Relaxed structures: Pnma CaSnO3(010) on I41/amd TiO2(112)

1 cell of CaSnO3(010) on 1 of TiO2(112), with [001] along [1-10]; the film is strained by −2.9% and −3.9% in the plane and +3.0% along its normal. The learned potential PET-MAD placed the film on the substrate, for up to three pairs of terminations. DFT then relaxed up to 6 Å on each side of the interface, with the rest of the substrate held and the rest of the film rigid, and the same atoms of each slab alone.

The interface (10 Ca, 62 O, 10 Sn and 16 Ti atoms), relaxed in r2SCAN+rVV10:
98
Lattice="5.3533 0 0 0 5.4594 0 0 0 51.84" pbc="T T F"
O 5.276 2.22 6.811
O 4.09 4.95 6.813
Ti 4.228 1.005 7.798
Ti 5.136 3.733 7.798
O 0.067 0.151 8.792
O 3.947 2.88 8.793
O 2.679 0.786 9.053
O 1.334 3.515 9.055
Ti 2.595 2.453 10.08
Ti 1.419 5.182 10.077
O 1.326 1.464 11.046
O 2.688 4.193 11.047
O 3.99 2.121 11.431
O 0.023 4.851 11.429
Ti 0 1.102 12.392
Ti 4.015 3.832 12.392
O 4.015 0.102 13.365
O 0 2.831 13.365
O 1.338 0.79 13.752
O 2.677 3.52 13.752
Ti 1.338 2.519 14.725
Ti 2.677 5.249 14.725
O 2.677 1.519 15.698
O 1.338 4.249 15.698
O 0 2.208 16.085
O 4.015 4.937 16.085
Ti 4.015 1.207 17.058
Ti 0 3.937 17.058
O 0 0.207 18.03
O 4.015 2.937 18.03
O 2.677 0.895 18.418
O 1.338 3.625 18.418
Ti 2.677 2.625 19.391
Ti 1.338 5.354 19.391
O 1.301 1.625 20.32
O 2.686 4.372 20.36
O 3.998 2.312 20.767
O 0.015 5.006 20.774
Ti 4.035 4.012 21.651
Ti 0.079 1.244 21.818
O 5.255 2.96 22.776
O 4.151 0.242 22.86
O 1.483 1.02 22.944
O 2.702 3.779 23.03
Ti 1.417 2.878 23.858
Ti 2.846 0.041 24.248
O 1.297 4.432 24.915
O 2.394 1.752 24.98
O 3.921 5.419 25.826
O 4.789 2.669 26.429
Sn 0.31 4.453 26.764
Sn 3.05 1.796 26.89
O 1.454 0.543 27.357
O 1.907 3.32 27.433
O 3.56 1.482 28.847
Ca 0.413 2.023 28.774
O 5.047 4.309 28.781
Ca 2.817 4.738 28.903
O 1.288 0.652 30.415
O 1.89 3.365 30.433
Sn 0.243 4.452 30.835
Sn 2.94 1.713 30.862
O 3.953 0.047 31.303
O 4.573 2.792 31.293
Ca 0.171 1.428 32.871
O 2.407 1.886 32.871
Ca 3.008 4.157 32.872
O 0.771 4.614 32.872
O 3.951 0.042 34.463
O 4.58 2.773 34.462
Sn 2.927 1.709 34.902
Sn 0.251 4.439 34.902
O 1.273 0.648 35.339
O 1.904 3.377 35.343
O 3.447 1.535 36.931
Ca 0.328 1.991 36.932
O 5.084 4.264 36.932
Ca 2.85 4.721 36.932
O 1.276 0.647 38.52
O 1.906 3.378 38.522
Sn 2.927 1.71 38.962
Sn 0.252 4.44 38.962
O 3.952 0.043 39.403
O 4.582 2.772 39.399
Ca 0.182 1.423 40.984
O 2.418 1.883 40.981
Ca 2.997 4.152 40.985
O 0.761 4.612 40.982
O 3.908 0 42.617
O 4.625 2.729 42.616
Sn 2.911 1.716 43.01
Sn 0.269 4.445 43.009
O 1.206 0.718 43.374
O 1.974 3.448 43.374
Ca 0.151 2.004 44.901
Ca 3.031 4.733 44.9
O 3.31 1.545 45.032
O 5.223 4.274 45.033

The strained slab of Pnma CaSnO3(010) alone (10 Ca, 30 O and 10 Sn atoms), relaxed in r2SCAN+rVV10:
50
Lattice="5.3533 0 0 0 5.4594 0 0 0 32" pbc="T T F"
O 4.676 2.723 6.672
O 3.857 5.451 6.673
Sn 3.029 1.74 7.157
Sn 0.152 4.47 7.157
O 1.361 0.572 7.514
O 1.821 3.302 7.513
O 3.479 1.536 9.147
Ca 0.376 1.993 9.069
O 5.055 4.266 9.147
Ca 2.805 4.723 9.068
O 1.286 0.638 10.685
O 1.895 3.368 10.685
Sn 2.931 1.709 11.16
Sn 0.25 4.439 11.16
O 3.963 0.054 11.616
O 4.571 2.783 11.615
Ca 0.172 1.427 13.178
O 2.408 1.885 13.178
Ca 3.009 4.156 13.178
O 0.772 4.612 13.178
O 3.952 0.041 14.77
O 4.58 2.772 14.768
Sn 2.928 1.708 15.208
Sn 0.252 4.437 15.208
O 1.274 0.647 15.646
O 1.905 3.375 15.649
O 3.448 1.534 17.238
Ca 0.329 1.99 17.238
O 5.085 4.262 17.238
Ca 2.851 4.72 17.238
O 1.276 0.646 18.826
O 1.907 3.377 18.829
Sn 2.928 1.709 19.268
Sn 0.253 4.438 19.268
O 3.953 0.042 19.71
O 4.583 2.77 19.706
Ca 0.183 1.421 21.291
O 2.419 1.881 21.288
Ca 2.997 4.151 21.291
O 0.762 4.61 21.289
O 4.626 2.727 22.923
O 3.909 5.458 22.923
Sn 2.911 1.714 23.317
Sn 0.27 4.443 23.316
O 1.207 0.717 23.681
O 1.974 3.447 23.681
Ca 0.152 2.002 25.208
Ca 3.032 4.732 25.207
O 3.311 1.544 25.339
O 5.223 4.273 25.339

The interface (10 Ca, 62 O, 10 Sn and 16 Ti atoms), relaxed in r2SCAN+rVV10:
98
Lattice="5.3533 0 0 0 5.4594 0 0 0 51.2" pbc="T T F"
O 5.276 2.22 6.668
O 4.09 4.95 6.67
Ti 4.228 1.005 7.655
Ti 5.136 3.733 7.655
O 0.067 0.151 8.649
O 3.947 2.88 8.65
O 2.679 0.786 8.91
O 1.334 3.515 8.912
Ti 2.595 2.453 9.938
Ti 1.419 5.182 9.934
O 1.326 1.464 10.903
O 2.688 4.193 10.905
O 3.99 2.121 11.288
O 0.023 4.851 11.287
Ti 0 1.102 12.249
Ti 4.015 3.832 12.249
O 4.015 0.102 13.222
O 0 2.831 13.222
O 1.338 0.79 13.609
O 2.677 3.52 13.609
Ti 1.338 2.519 14.582
Ti 2.677 5.249 14.582
O 2.677 1.519 15.555
O 1.338 4.249 15.555
O 0 2.208 15.942
O 4.015 4.937 15.942
Ti 4.015 1.207 16.915
Ti 0 3.937 16.915
O 0 0.207 17.888
O 4.015 2.937 17.888
O 2.677 0.895 18.275
O 1.338 3.625 18.275
Ti 2.677 2.625 19.248
Ti 1.338 5.354 19.248
O 1.295 1.647 20.168
O 2.721 4.378 20.168
O 3.998 2.301 20.653
O 0.018 5.029 20.653
Ti 0.074 1.271 21.604
Ti 3.945 4 21.599
O 4.269 0.196 22.769
O 1.499 1.119 22.762
O 5.1 2.925 22.769
O 2.519 3.848 22.761
Ti 2.796 0.29 23.911
Ti 1.226 3.021 23.903
O 2.406 1.889 24.782
O 1.609 4.619 24.781
O 3.816 0.079 25.793
O 0.199 2.809 25.799
Ca 0.6 0.61 26.067
Ca 3.416 3.339 26.068
O 2.375 2.031 27.607
O 1.642 4.76 27.605
Sn 3.333 0.312 27.887
Sn 0.683 3.042 27.886
O 5.019 1.347 28.276
O 4.352 4.079 28.276
Ca 0.61 0.017 29.917
O 2.856 0.466 29.926
Ca 3.406 2.747 29.916
O 1.16 3.195 29.926
O 4.998 1.359 31.503
O 4.37 4.088 31.504
Sn 3.346 0.296 31.943
Sn 0.67 3.025 31.943
O 2.323 1.963 32.384
O 1.692 4.694 32.38
O 3.866 0.121 33.972
Ca 0.747 0.578 33.973
O 0.15 2.85 33.973
Ca 3.269 3.308 33.973
O 2.325 1.964 35.563
O 1.694 4.693 35.561
Sn 3.346 0.296 36.003
Sn 0.671 3.026 36.003
O 5.001 1.358 36.441
O 4.371 4.089 36.444
Ca 0.59 0.014 38.033
O 2.826 0.472 38.033
Ca 3.427 2.744 38.033
O 1.19 3.2 38.033
O 4.998 1.359 39.623
O 4.37 4.088 39.625
Sn 3.347 0.296 40.059
Sn 0.669 3.026 40.059
O 2.32 1.962 40.521
O 1.695 4.692 40.519
O 3.891 0.124 42.072
Ca 0.786 0.58 42.143
O 0.126 2.855 42.074
Ca 3.231 3.309 42.143
O 2.25 1.898 43.702
O 1.769 4.627 43.701
Sn 3.445 0.326 44.067
Sn 0.573 3.056 44.069
O 5.103 1.301 44.554
O 4.267 4.032 44.555

The strained slab of Pnma CaSnO3(010) alone (10 Ca, 30 O and 10 Sn atoms), relaxed in r2SCAN+rVV10:
50
Lattice="5.3533 0 0 0 5.4594 0 0 0 32" pbc="T T F"
O 3.738 0.111 6.662
O 0.282 2.841 6.662
Ca 0.571 0.583 6.802
Ca 3.45 3.313 6.801
O 2.389 2.02 8.314
O 1.63 4.75 8.315
Sn 3.331 0.292 8.68
Sn 0.689 3.022 8.68
O 5.04 1.311 9.078
O 4.332 4.04 9.077
O 2.839 0.461 10.71
Ca 3.419 2.726 10.706
O 1.18 3.191 10.71
Ca 0.601 5.456 10.706
O 5 1.349 12.289
O 4.371 4.078 12.29
Sn 3.347 0.286 12.729
Sn 0.672 3.015 12.729
O 2.324 1.953 13.17
O 1.693 4.684 13.166
O 3.867 0.111 14.758
Ca 0.748 0.568 14.759
O 0.151 2.84 14.759
Ca 3.271 3.298 14.759
O 2.326 1.954 16.349
O 1.696 4.683 16.347
Sn 3.348 0.287 16.789
Sn 0.672 3.016 16.789
O 5.003 1.348 17.227
O 4.372 4.08 17.23
Ca 0.592 0.004 18.819
O 2.827 0.462 18.819
Ca 3.428 2.734 18.82
O 1.191 3.19 18.819
O 5 1.349 20.409
O 4.371 4.078 20.411
Sn 3.349 0.286 20.845
Sn 0.67 3.016 20.845
O 2.321 1.952 21.308
O 1.696 4.683 21.305
O 3.892 0.114 22.859
Ca 0.787 0.57 22.929
O 0.128 2.845 22.86
Ca 3.232 3.299 22.929
O 2.251 1.888 24.488
O 1.77 4.617 24.487
Sn 3.446 0.316 24.853
Sn 0.574 3.046 24.855
O 5.105 1.291 25.34
O 4.268 4.022 25.341
